Relaxed surfaces of Bi13O20 (I23)

Miller indices refer to the conventional cell with roughly a = 10.3 Å. A slab's termination, or an adsorbate's site, needn't be the most stable one. Unless it was free, the lattice is the bulk crystal's, which may come from another functional.

A (211) slab (39 Bi and 60 O atoms, net moment 1 μB), relaxed in r2SCAN with the first 36 atoms held:
99
Lattice="8.939 0 0 0 14.5973 0 0 0 27.6354" pbc="T T F"
O 8.249 1.953 11.444
Bi 8.853 13.422 11.59
O 5.269 8.087 11.978
Bi 8.177 9.76 12.046
O 2.272 1.732 12.481
O 2.272 12.865 12.481
Bi 0.954 5.888 12.653
O 8.249 11.856 12.809
O 3.569 10.036 12.95
Bi 3.933 3.637 13.011
O 8.241 4.69 13.028
Bi 8.853 2.226 13.409
Bi 2.98 0 13.482
O 5.101 0 13.482
O 8.58 0 13.482
O 0.589 9.119 13.484
O 5.261 5.346 13.556
Bi 5.853 12.136 13.689
O 2.282 4.561 13.86
O 6.549 10.04 14.011
O 6.758 2.608 14.077
Bi 5.197 8.474 14.175
Bi 2.218 10.961 14.224
O 7.072 7.299 14.548
Bi 6.913 5.072 14.781
O 4.092 2.726 15.055
O 0.799 6.51 15.139
O 4.092 11.872 15.055
O 6.758 12.777 15.443
Bi 8.853 13.547 15.446
O 2.272 0 15.482
Bi 5.853 1.41 15.509
Bi 8.833 8.349 15.46
O 2.289 9.251 15.658
Bi 2.894 6.123 15.803
O 8.249 0.788 16.192
O 7.041 7.982 7.179
Bi 6.369 6.004 7.468
Bi 4.829 2.477 8.177
Bi 5.721 9.239 8.409
O 8.172 5.686 8.483
Bi 6.86 13.54 8.681
O 5.673 4.2 8.791
O 5.273 12.279 8.767
O 0.958 2.541 8.934
Bi 1.031 11.002 8.939
O 6.231 1.267 9.111
O 5.425 7.071 9.143
Bi 8.858 7.678 9.116
O 2.298 12.558 9.423
O 7.364 9.568 9.537
O 8.444 12.301 9.511
Bi 2.764 5.137 9.558
O 2.034 7.091 9.613
O 3.816 9.922 9.849
O 3.674 2.547 9.929
Bi 8.405 3.563 9.898
Bi 2.112 1.167 10.267
Bi 4.015 12.198 10.534
O 4.018 14.524 10.657
O 1.109 10.072 10.824
O 6.753 13.829 10.844
O 1.173 4.503 10.907
O 8.248 7.217 11.081
Bi 5.97 6.281 11.203
Bi 5.721 1.034 11.321
O 3.806 5.443 11.313
Bi 3.014 8.68 11.284
Bi 2.24 2.498 16.254
O 5.185 8.757 16.592
O 5.614 5.749 16.933
O 6.501 2.839 17.046
Bi 3.998 13.136 17.01
O 2.55 4.508 17.061
Bi 6.852 10.899 17.177
O 2.214 11.939 17.201
O 3.468 1.697 17.747
O 2.685 7.216 17.698
Bi 2.868 9.512 17.669
O 8.066 7.174 17.812
O 8.238 12.526 17.765
Bi 8.838 4.885 18
Bi 6.041 7.613 18.006
O 5.128 11.646 17.971
Bi 8.03 1.315 18.264
O 0.654 2.666 18.275
Bi 5.397 4.141 18.334
O 0.751 9.73 18.252
O 0.776 14.586 18.787
O 6.823 9.366 18.865
Bi 1.046 12.343 18.913
O 3.218 13.642 19.132
O 7.238 4.343 19.244
Bi 2.543 0.947 19.467
O 5.13 6.725 19.538
O 0.713 5.957 19.573
Bi 0.022 8.306 19.626
Bi 2.854 6.419 19.715
O 2.189 8.287 20.162
